Relaxed structures from a DFT study of an N vacancy near the interface of SiO2 on Si3N4

They can include metastable forms and reference structures, such as a clean host or a free molecule. Learned potentials proposed many of the starting structures, and made any amorphous part.

A periodic cell (H11N80O75Si97, charge +4, net moment 1 μB), relaxed in r2SCAN:
263
Lattice="11.3 0 0 0 11.3 0 0.0291 0.0511 25.4063" pbc="T T T"
O 6.279 10.16 0.087
Si 6.888 8.646 0.179
N 1.793 6.446 0.322
Si 3.186 9.662 0.261
O 8.954 5.919 0.388
N 10.72 7.87 0.418
O 10.519 10.6 0.356
Si 9.62 2.272 0.709
N 4.182 8.329 0.747
O 5.012 5.965 0.826
N 1.672 9.242 0.884
O 11.079 2.945 0.977
Si 1.142 2.012 1.093
Si 6.12 4.811 1.103
N 3.789 11.082 1.132
Si 5.545 10.953 1.23
N 8.288 3.112 1.337
Si 3.477 3.808 1.329
Si 10.021 6.609 1.369
N 6.272 1.038 1.686
O 2.574 2.503 1.703
N 5.087 3.523 1.767
N 6.648 8.033 1.822
N 9.266 0.88 1.902
Si 1.522 6.113 1.94
Si 10.617 11.128 1.905
N 11.194 5.498 2.002
Si 7.787 1.617 2.133
N 0.663 0.888 2.283
N 2.704 4.944 2.333
Si 4.999 8.311 2.268
N 7.093 5.325 2.486
Si 1.287 9.163 2.574
N 5.083 10.018 2.676
Si 5.513 2.18 2.771
Si 8.027 3.914 2.841
Si 7.442 6.975 2.894
N 9.167 7.137 2.878
H 10.273 9.022 2.865
N 10.969 9.765 2.896
Si 3.684 11.065 2.932
N 1.477 7.522 3.075
Si 10.975 4.59 3.447
N 7.06 2.568 3.461
H 3.755 6.727 3.452
N 2.359 10.164 3.537
N 4.517 7.374 3.635
N 4.297 1.243 3.667
N 0.875 3.411 3.774
N 9.498 3.812 3.755
Si 2.38 4.23 3.845
Si 0.696 1.687 3.89
H 9.704 1.66 4.234
Si 9.637 6.701 4.497
N 11.133 5.972 4.65
N 10.523 1.245 4.657
N 2.434 5.664 4.73
Si 1.321 6.886 4.713
N 6.936 7.654 4.739
N 1.937 1.094 4.957
N 3.435 3.5 4.982
Si 3.497 1.844 5.139
N 8.398 5.496 5.09
Si 1.865 10.672 5.131
H 7.419 2.435 5.21
Si 5.251 7.2 5.17
Si 9.051 3.963 5.469
Si 8.096 9.064 5.713
N 8.616 10.695 5.739
Si 10.241 11.292 5.72
N 9.239 7.814 5.784
N 0.325 10.253 5.786
N 8.068 2.671 5.975
Si 3.317 4.953 5.95
N 4.908 5.63 5.997
Si 7.87 6.699 6.052
N 1.792 7.657 6.218
N 3.011 10.1 6.277
H 5.476 10.673 6.27
H 10.8 5.022 6.45
N 4.946 8.23 6.514
N 4.157 1.51 6.696
N 10.124 4.316 6.72
Si 3.267 8.471 6.799
Si 4.251 11.105 6.939
N 2.232 5.072 7.345
N 7.323 9.257 7.269
N 6.976 6.523 7.45
Si 7.874 10.888 7.384
Si 5.774 5.216 7.452
Si 0.449 10.256 7.522
N 10.423 0.241 7.551
Si 7.462 2.473 7.553
N 6.053 3.503 7.666
Si 1.808 6.704 7.721
Si 6.183 8.099 7.787
N 6.787 0.837 7.886
N 1.568 0.16 8.12
Si 4.667 2.505 8.106
N 0.522 2.968 8.278
Si 10.227 3.727 8.296
N 3.142 7.614 8.31
N 9.215 11.292 8.361
Si 0.392 1.305 8.494
N 8.906 2.661 8.533
Si 1.91 3.948 8.61
N 4.229 10.812 8.65
N 4.862 5.5 8.845
N 3.271 3.057 8.892
N 0.565 6.976 8.9
Si 5.679 0.313 9.188
Si 0.512 8.669 9.266
Si 4.281 6.98 9.446
N 5.636 8.103 9.422
Si 2.622 11.009 9.414
Si 9.215 1.302 9.57
N 10.251 4.814 9.617
H 5.225 4.937 9.608
N 5.094 1.786 9.725
N 1.923 9.538 9.944
N 10.897 1.064 9.993
N 1.694 4.801 10.122
H 9.35 4.949 10.056
Si 0.26 5.746 10.185
N 6.586 10.578 10.174
Si 3.564 2.289 10.44
N 2.337 1.037 10.611
N 10.999 8.778 10.793
Si 6.023 9.069 10.791
N 8.231 1.506 10.927
H 8.889 7.125 10.855
N 3.853 6.492 11.03
Si 2.914 5.01 11.342
Si 0.601 0.876 11.373
Si 7.297 0.14 11.453
Si 1.258 9.273 11.487
Si 10.053 7.603 11.601
N 3.646 3.46 11.731
N 11.216 6.345 11.808
O 7.281 8.752 11.832
N 4.655 9.16 11.842
Si 3.845 7.676 12.294
N 0.9 10.717 12.267
N 2.12 8.086 12.42
N 8.729 10.93 12.357
Si 9.144 1.327 12.453
N 10.822 1.766 12.523
N 6.081 0.138 12.698
O 2.213 5.436 12.757
O 5.54 4.75 12.944
Si 1.208 6.686 12.934
Si 8.184 9.515 12.991
Si 4.779 10.346 13.14
N 9.503 8.274 13.187
Si 4.459 3.566 13.328
O 3.334 11.052 13.329
O 8.034 1.96 13.488
H 10.294 8.751 13.635
N 4.714 7.111 13.718
Si 1.777 10.837 13.729
O 5.372 2.351 13.831
Si 6.581 1.319 13.895
Si 5.976 5.94 13.94
O 7.497 6.637 13.892
Si 0.136 2.017 14.114
O 1.224 0.864 14.381
O 0.956 3.359 14.424
O 0.814 7.035 14.473
O 3.474 3.803 14.613
Si 8.409 7.77 14.614
N 7.703 9.338 14.628
O 1.395 9.61 14.687
N 5.052 9.671 14.719
O 10.204 1.859 15.122
Si 4.6 8.072 15.154
O 6.679 0.514 15.284
O 6.103 5.198 15.372
Si 1.538 8.177 15.429
Si 2.179 3.4 15.534
Si 6.459 10.22 15.55
O 3.1 7.889 15.685
O 9.327 7.655 15.893
O 2.353 1.957 16.309
O 5.663 7.508 16.272
O 1.663 4.523 16.614
Si 10.268 1.868 16.746
Si 6.29 6.054 16.74
O 10.505 5.717 16.89
O 0.867 8.259 16.876
O 0.091 0.821 17.228
O 8.765 1.564 17.174
O 6.246 10.055 17.15
O 10.752 3.261 17.346
O 7.815 6.207 17.272
Si 9.352 6.756 17.268
Si 1.695 0.888 17.413
Si 0.258 4.637 17.461
O 2.037 10.568 17.503
O 5.463 5.249 17.824
Si 1.267 9.255 18.119
O 4.66 2.847 18.357
Si 7.981 1.853 18.547
O 7.271 3.313 18.52
Si 5.872 10.815 18.561
O 4.411 0.199 18.68
O 6.853 0.755 18.714
Si 5.79 3.951 18.734
O 9.7 7.517 18.654
O 11.14 9.703 18.747
O 2.258 1.562 18.774
O 0.479 5.002 18.997
Si 3.842 1.662 19.117
O 2.113 8.357 19.198
Si 10.011 8.857 19.541
O 9.041 1.592 19.733
O 8.59 9.589 19.739
O 6.059 9.837 19.848
O 5.741 4.574 20.216
O 3.832 6.509 20.237
Si 2.509 7.428 20.486
Si 0.722 4.932 20.583
O 3.952 2.095 20.672
O 1.828 3.771 20.796
Si 7.378 9.839 20.8
O 1.313 6.412 20.962
Si 4.83 5.559 21.111
O 10.611 8.748 21.06
Si 8.946 1.004 21.239
O 10.652 4.524 21.405
Si 3.144 3.192 21.536
O 7.659 11.311 21.467
O 10.233 0.081 21.582
O 2.894 8.44 21.717
O 3.991 4.497 22.019
O 5.786 6.492 22.007
O 7.275 8.688 21.957
O 8.926 2.381 22.103
Si 10.839 9.986 22.108
O 1.121 10.285 22.353
Si 10.027 3.5 22.525
O 2.667 2.382 22.839
Si 6.836 7.382 22.821
Si 2.183 9.216 22.919
O 11.254 2.6 23.069
O 8.104 6.462 23.276
O 10.147 9.5 23.495
Si 1.401 2.852 23.686
O 9.331 4.274 23.789
O 1.446 4.538 23.783
O 1.288 8.155 23.779
O 3.68 6.499 23.98
O 3.209 9.848 24.048
Si 8.319 5.345 24.438
N 6.138 7.777 24.367
Si 2.542 5.452 24.555
H 9.504 1.786 24.77
O 1.509 1.823 24.956
O 6.904 4.764 25.051
Si 4.727 7.123 25.064
Si 9.98 9.296 25.069
O 3.4 4.226 25.196
Si 1.07 7.961 25.351
O 8.459 8.941 25.378

A periodic cell (H11N80O75Si97, charge +2, net moment 1 μB), relaxed in r2SCAN:
263
Lattice="11.3 0 0 0 11.3 0 0.0291 0.0511 25.4063" pbc="T T T"
O 6.258 10.113 0.135
Si 6.839 8.597 0.204
O 8.939 5.862 0.348
N 1.757 6.424 0.311
Si 3.175 9.699 0.301
O 10.47 10.545 0.344
N 10.687 7.826 0.406
Si 9.594 2.191 0.699
O 4.972 5.886 0.768
N 4.147 8.321 0.778
O 11.047 2.883 0.943
N 1.638 9.227 0.879
Si 1.122 1.961 1.06
Si 6.085 4.739 1.054
N 3.734 11.101 1.114
N 8.258 3.03 1.293
Si 3.444 3.777 1.31
Si 5.468 10.862 1.292
Si 9.977 6.561 1.356
N 6.231 0.979 1.651
O 2.518 2.496 1.687
N 5.05 3.459 1.721
N 6.59 7.927 1.792
N 9.238 0.819 1.892
Si 1.49 6.082 1.927
Si 10.593 11.073 1.898
N 11.167 5.455 1.975
Si 7.738 1.538 2.099
N 0.642 0.837 2.245
N 2.689 4.927 2.319
Si 4.982 8.354 2.326
N 7.068 5.219 2.416
Si 1.272 9.139 2.571
Si 5.478 2.111 2.736
Si 8 3.832 2.797
N 9.097 7.045 2.843
N 5.162 9.98 2.81
Si 7.343 6.864 2.876
H 10.249 8.978 2.871
N 10.945 9.72 2.892
Si 3.719 10.958 2.901
N 1.433 7.487 3.051
N 7.035 2.502 3.433
Si 10.95 4.551 3.418
H 3.6 6.759 3.351
N 2.342 10.117 3.543
N 4.353 7.378 3.61
N 4.264 1.208 3.652
N 0.855 3.381 3.735
N 9.472 3.773 3.719
Si 0.695 1.655 3.843
Si 2.354 4.2 3.825
H 9.681 1.551 4.108
Si 9.601 6.638 4.445
N 6.762 7.278 4.547
N 10.514 1.241 4.586
N 11.109 5.955 4.628
N 2.371 5.619 4.726
Si 1.296 6.868 4.689
N 1.913 1.074 4.946
N 3.385 3.47 4.98
Si 3.484 1.812 5.112
N 8.462 5.454 5.133
Si 5.152 7.096 5.087
Si 1.859 10.647 5.124
H 7.384 2.414 5.23
Si 9.063 3.908 5.448
N 9.131 7.798 5.672
Si 10.354 0.169 5.842
N 0.33 10.254 5.817
Si 7.708 6.693 5.867
N 8.046 2.66 5.979
Si 3.242 4.917 5.954
N 4.811 5.588 6.017
N 8.761 10.822 6.027
Si 8.434 9.209 6.055
N 1.806 7.66 6.179
N 3.023 10.123 6.291
H 10.86 4.889 6.407
N 4.962 8.204 6.442
H 5.498 10.667 6.351
N 4.148 1.525 6.701
N 10.188 4.177 6.675
Si 3.29 8.482 6.747
Si 4.257 11.123 6.966
N 2.194 5.109 7.363
Si 5.743 5.232 7.431
N 6.945 6.538 7.361
N 7.375 9.276 7.37
N 10.65 0.539 7.486
Si 0.489 10.432 7.549
Si 7.472 2.489 7.572
N 6.057 3.53 7.675
Si 1.801 6.757 7.702
Si 6.179 8.102 7.73
Si 7.937 10.925 7.651
N 6.786 0.882 7.91
Si 4.663 2.537 8.098
N 1.665 0.24 8.209
Si 10.239 3.711 8.294
N 3.15 7.654 8.284
N 0.552 3.037 8.367
Si 0.446 1.376 8.529
N 8.922 2.621 8.56
Si 1.919 4.007 8.644
N 4.263 10.848 8.688
N 3.281 3.108 8.911
N 4.874 5.541 8.852
N 0.575 7.067 8.902
N 8.991 11.021 8.96
Si 5.687 0.376 9.207
Si 0.541 8.774 9.264
Si 4.284 7.027 9.425
N 5.64 8.15 9.397
Si 2.683 11.047 9.479
N 10.251 4.881 9.559
H 5.259 4.995 9.616
Si 9.251 1.28 9.653
N 5.105 1.846 9.742
H 9.329 5.181 9.849
N 1.979 9.573 9.989
N 10.959 1.137 10.055
N 1.702 4.874 10.144
Si 0.262 5.81 10.154
N 6.562 10.651 10.228
Si 3.584 2.34 10.455
N 2.4 1.071 10.698
H 8.915 7.209 10.832
N 11.037 8.844 10.813
Si 6.015 9.117 10.774
N 8.258 1.605 11.026
N 3.866 6.545 11.025
Si 2.928 5.065 11.347
Si 0.642 0.913 11.414
Si 7.318 0.211 11.48
Si 1.289 9.312 11.511
Si 10.081 7.671 11.587
N 3.67 3.52 11.746
N 11.221 6.393 11.797
O 7.264 8.776 11.83
N 4.652 9.208 11.855
Si 3.856 7.714 12.292
N 0.94 10.75 12.315
N 8.737 10.957 12.379
Si 9.161 1.357 12.514
N 2.137 8.117 12.452
N 10.841 1.769 12.596
N 6.103 0.159 12.75
O 2.232 5.478 12.77
O 5.602 4.78 12.919
Si 1.211 6.717 12.927
Si 8.164 9.545 12.981
N 9.511 8.323 13.183
Si 4.777 10.383 13.162
Si 4.507 3.612 13.32
O 3.345 11.113 13.418
O 8.079 1.938 13.617
H 10.29 8.839 13.607
N 4.746 7.127 13.708
O 5.416 2.395 13.835
Si 1.782 10.851 13.787
Si 6.596 1.333 13.948
Si 6.022 5.973 13.915
O 7.538 6.669 13.878
Si 0.17 2.038 14.157
O 1.118 3.318 14.34
O 1.119 0.788 14.524
O 0.812 7.032 14.477
O 3.564 3.866 14.647
Si 8.444 7.806 14.601
N 7.707 9.358 14.635
O 1.442 9.589 14.716
N 5.046 9.669 14.736
O 10.264 2.115 15.203
Si 4.611 8.063 15.152
O 6.634 0.523 15.343
O 6.157 5.215 15.342
Si 1.558 8.152 15.436
Si 2.256 3.403 15.519
Si 6.451 10.217 15.563
O 3.117 7.839 15.694
O 9.348 7.661 15.889
O 2.425 1.955 16.294
O 5.675 7.502 16.273
O 1.651 4.488 16.595
Si 6.314 6.05 16.72
Si 10.301 1.947 16.81
O 10.503 5.684 16.869
O 0.888 8.239 16.887
O 0.116 0.858 17.209
O 8.79 1.595 17.17
O 6.247 10.023 17.163
O 7.833 6.206 17.27
Si 9.371 6.749 17.254
Si 1.722 0.893 17.387
Si 0.283 4.654 17.492
O 2.034 10.567 17.498
O 10.777 3.271 17.566
O 5.486 5.223 17.785
Si 1.261 9.255 18.122
O 4.679 2.835 18.339
Si 7.993 1.839 18.546
O 7.284 3.301 18.548
O 9.723 7.504 18.64
Si 5.877 10.8 18.562
O 4.418 0.193 18.679
O 6.86 0.743 18.68
Si 5.8 3.945 18.726
O 11.123 9.706 18.725
O 2.273 1.564 18.754
O 0.556 5.14 18.985
Si 3.854 1.661 19.108
O 2.094 8.373 19.22
Si 10.012 8.846 19.538
O 9.057 1.536 19.714
O 8.579 9.554 19.74
O 6.057 9.832 19.854
O 5.726 4.591 20.193
O 3.809 6.516 20.219
Si 2.501 7.446 20.513
Si 0.737 4.962 20.58
O 3.958 2.105 20.655
O 1.837 3.785 20.742
Si 7.373 9.816 20.813
O 1.318 6.428 21.017
O 10.622 8.732 21.046
Si 4.812 5.572 21.097
Si 8.953 0.977 21.233
O 10.65 4.517 21.347
Si 3.134 3.199 21.516
O 7.656 11.299 21.454
O 10.229 0.049 21.581
O 2.898 8.453 21.731
O 3.984 4.499 21.996
O 5.764 6.511 21.973
O 7.26 8.677 21.966
O 8.925 2.375 22.055
Si 10.835 9.955 22.124
O 1.111 10.264 22.36
Si 10.024 3.497 22.484
O 2.645 2.384 22.802
Si 6.797 7.375 22.844
O 11.254 2.597 23.009
Si 2.177 9.204 22.955
O 8.064 6.437 23.255
O 10.115 9.46 23.485
Si 1.387 2.856 23.667
O 9.315 4.268 23.726
O 1.423 4.543 23.729
O 1.258 8.138 23.776
O 3.644 6.494 23.977
O 3.193 9.83 24.066
Si 8.288 5.309 24.41
N 6.085 7.756 24.363
Si 2.509 5.447 24.546
H 9.495 1.717 24.75
O 1.484 1.813 24.913
O 6.88 4.7 24.997
Si 4.676 7.122 25.094
Si 9.932 9.238 25.066
O 3.328 4.188 25.171
O 8.412 8.862 25.332
Si 1.047 7.953 25.359

A periodic cell (H11N80O75Si97, charge -2, net moment 1 μB), relaxed in r2SCAN:
263
Lattice="11.3 0 0 0 11.3 0 0.0291 0.0511 25.4063" pbc="T T T"
O 6.29 10.121 0.13
Si 6.861 8.601 0.228
O 8.981 5.895 0.349
N 1.788 6.458 0.324
Si 3.208 9.719 0.304
N 10.713 7.848 0.42
O 10.48 10.568 0.36
Si 9.63 2.214 0.717
O 4.992 5.896 0.767
N 4.175 8.343 0.789
O 11.079 2.923 0.932
N 1.665 9.264 0.872
Si 1.144 1.991 1.077
Si 6.115 4.763 1.071
N 3.774 11.128 1.09
N 8.296 3.061 1.287
Si 3.47 3.805 1.314
Si 5.505 10.886 1.287
Si 10 6.593 1.398
N 6.272 1.009 1.619
O 2.555 2.513 1.669
N 5.08 3.479 1.702
N 6.616 7.934 1.803
N 9.268 0.848 1.891
Si 1.524 6.118 1.948
Si 10.623 11.105 1.927
N 11.204 5.493 1.983
Si 7.771 1.569 2.102
N 0.664 0.872 2.251
N 2.711 4.944 2.312
N 7.105 5.241 2.407
Si 5.018 8.38 2.356
Si 1.317 9.179 2.585
Si 5.513 2.133 2.723
Si 8.041 3.863 2.803
N 5.198 10.017 2.791
Si 7.377 6.881 2.922
N 9.127 7.073 2.859
H 10.282 9.012 2.931
N 10.988 9.742 2.889
Si 3.754 10.998 2.898
N 1.494 7.526 3.044
N 7.064 2.532 3.413
H 3.593 6.852 3.404
Si 10.974 4.625 3.456
N 2.381 10.169 3.527
N 4.308 1.243 3.62
N 4.389 7.422 3.633
N 0.872 3.423 3.729
N 9.496 3.839 3.717
Si 2.379 4.229 3.835
Si 0.721 1.691 3.885
H 9.712 1.615 4.284
Si 9.639 6.766 4.521
N 6.789 7.23 4.544
N 10.573 1.222 4.626
N 11.152 6.044 4.616
N 2.41 5.652 4.714
Si 1.353 6.919 4.708
N 1.986 1.119 4.921
N 3.433 3.508 4.955
Si 3.552 1.852 5.117
Si 5.203 7.119 5.121
H 7.437 2.464 5.249
N 8.553 5.539 5.209
Si 1.932 10.691 5.156
Si 9.113 3.974 5.464
N 9.12 7.945 5.667
Si 8.204 9.419 5.75
Si 7.792 6.806 5.923
N 0.445 10.295 5.866
Si 10.473 0.216 5.977
N 8.134 2.696 5.957
Si 3.298 4.957 5.954
N 4.861 5.615 6.015
H 5.631 10.761 6.086
N 1.883 7.703 6.164
N 3.154 10.162 6.229
N 8.934 10.875 6.231
H 10.99 4.887 6.345
N 5.026 8.243 6.439
N 4.282 1.558 6.642
N 10.347 4.141 6.584
Si 3.363 8.531 6.754
Si 4.452 11.137 6.867
N 2.265 5.141 7.345
Si 5.826 5.266 7.433
N 6.978 6.604 7.382
N 7.405 9.333 7.366
N 10.873 0.633 7.557
Si 7.589 2.465 7.569
N 6.181 3.572 7.598
Si 0.636 10.497 7.62
Si 1.856 6.789 7.696
Si 6.226 8.19 7.776
Si 8.126 10.857 7.783
N 6.964 0.857 7.901
Si 4.787 2.583 8.062
Si 10.397 3.692 8.215
N 1.867 0.235 8.289
N 0.707 3.051 8.3
N 3.212 7.664 8.263
N 9.07 2.622 8.49
N 4.479 10.79 8.541
Si 0.673 1.398 8.633
Si 2.035 4.022 8.64
N 4.931 5.546 8.845
N 3.391 3.107 8.891
N 0.623 7.101 8.861
Si 5.81 0.402 9.177
N 8.992 10.999 9.245
Si 0.639 8.806 9.29
N 10.328 4.896 9.438
Si 4.314 7.019 9.439
N 5.622 8.167 9.435
Si 2.939 10.97 9.509
Si 9.524 1.371 9.636
N 5.341 1.945 9.61
H 5.25 4.953 9.602
H 9.391 5.164 9.711
N 2.085 9.533 10.029
N 11.158 1.274 10.135
N 1.747 4.915 10.091
Si 0.292 5.842 10.099
N 6.504 10.645 10.294
Si 3.812 2.258 10.42
N 3.104 0.796 10.715
Si 8.087 11.124 10.699
H 8.916 7.324 10.797
N 11.079 8.873 10.791
Si 5.842 9.169 10.834
N 8.409 1.523 10.924
N 3.862 6.526 11.028
Si 2.925 5.034 11.326
Si 1.288 9.404 11.542
Si 10.073 7.749 11.608
Si 0.673 1.33 11.737
N 3.74 3.534 11.673
N 11.19 6.393 11.715
O 6.998 8.745 11.935
N 4.46 9.19 11.927
Si 3.757 7.661 12.321
N 8.611 10.787 12.308
N 0.887 10.8 12.36
Si 8.888 1.229 12.538
N 2.065 8.088 12.493
O 2.185 5.451 12.731
N 10.46 1.716 12.777
Si 1.133 6.684 12.893
O 5.64 4.693 12.995
Si 7.338 9.956 13.014
N 5.992 11.071 13.065
N 9.633 8.259 13.207
Si 4.457 3.568 13.274
Si 4.513 10.262 13.33
H 10.108 9.141 13.396
O 7.804 1.743 13.66
O 5.19 2.21 13.708
N 4.675 7.037 13.75
O 3.203 11.136 13.674
O 7.501 6.739 13.833
Si 6.041 5.966 13.903
Si 1.599 10.867 13.866
Si 6.343 1.152 14
Si 11.311 2.015 14.17
O 1.026 3.27 14.353
Si 8.451 7.957 14.42
O 0.746 6.916 14.477
O 3.512 3.851 14.627
N 7.531 9.412 14.648
O 0.829 0.695 14.719
O 1.37 9.528 14.764
N 4.807 9.528 14.915
Si 4.464 7.904 15.227
O 10.2 2.302 15.328
O 6.243 5.215 15.344
Si 1.446 8.068 15.41
O 6.323 0.502 15.513
Si 2.184 3.377 15.464
Si 6.247 10.155 15.631
O 2.968 7.635 15.751
O 9.168 7.734 15.864
O 2.411 1.943 16.276
O 5.525 7.405 16.385
O 1.547 4.42 16.604
Si 6.305 6.019 16.73
Si 10.241 2.028 16.886
O 10.446 5.754 16.857
O 0.794 8.219 16.896
O 8.753 1.539 17.233
Si 9.291 6.825 17.189
O 0.07 0.971 17.337
O 6.167 9.934 17.264
Si 1.677 0.915 17.35
O 7.787 6.213 17.365
Si 0.188 4.685 17.479
O 1.969 10.584 17.471
O 10.605 3.359 17.72
O 5.481 5.127 17.762
Si 1.211 9.261 18.073
O 4.69 2.772 18.368
Si 7.959 1.777 18.593
O 7.274 3.247 18.639
O 9.665 7.567 18.608
Si 5.832 10.748 18.622
O 2.259 1.553 18.74
Si 5.794 3.9 18.737
O 11.106 9.742 18.745
O 4.376 0.14 18.776
O 6.822 0.689 18.765
O 0.538 5.212 18.964
Si 3.822 1.627 19.121
O 2.066 8.402 19.204
Si 9.983 8.874 19.52
O 9.03 1.494 19.765
O 8.566 9.608 19.78
O 6.028 9.817 19.951
O 5.7 4.594 20.192
O 3.808 6.552 20.203
Si 0.716 4.998 20.543
Si 2.487 7.476 20.482
O 3.912 2.114 20.666
O 1.807 3.811 20.725
Si 7.369 9.829 20.862
O 1.319 6.449 21.012
O 10.595 8.744 21.042
Si 4.803 5.598 21.079
Si 8.947 0.974 21.285
O 10.639 4.544 21.338
Si 3.104 3.232 21.501
O 7.651 11.299 21.543
O 10.23 0.059 21.639
O 2.897 8.464 21.718
O 3.951 4.538 21.975
O 5.768 6.522 21.968
O 7.287 8.675 22.003
O 8.934 2.388 22.085
Si 10.836 9.946 22.133
O 1.116 10.258 22.358
Si 10.034 3.522 22.485
O 2.642 2.434 22.807
Si 6.803 7.372 22.861
O 11.272 2.634 23.003
Si 2.189 9.205 22.957
O 8.073 6.434 23.255
O 10.142 9.454 23.505
Si 1.393 2.898 23.69
O 9.339 4.294 23.731
O 1.425 4.583 23.75
O 1.276 8.143 23.784
O 3.664 6.518 23.985
O 3.216 9.832 24.056
Si 8.316 5.331 24.434
N 6.103 7.761 24.375
Si 2.524 5.478 24.565
H 9.537 1.744 24.763
O 1.494 1.84 24.917
O 6.906 4.724 25.003
Si 4.692 7.142 25.116
Si 9.955 9.254 25.094
O 3.343 4.21 25.168
O 8.431 8.865 25.324
Si 1.07 7.982 25.377
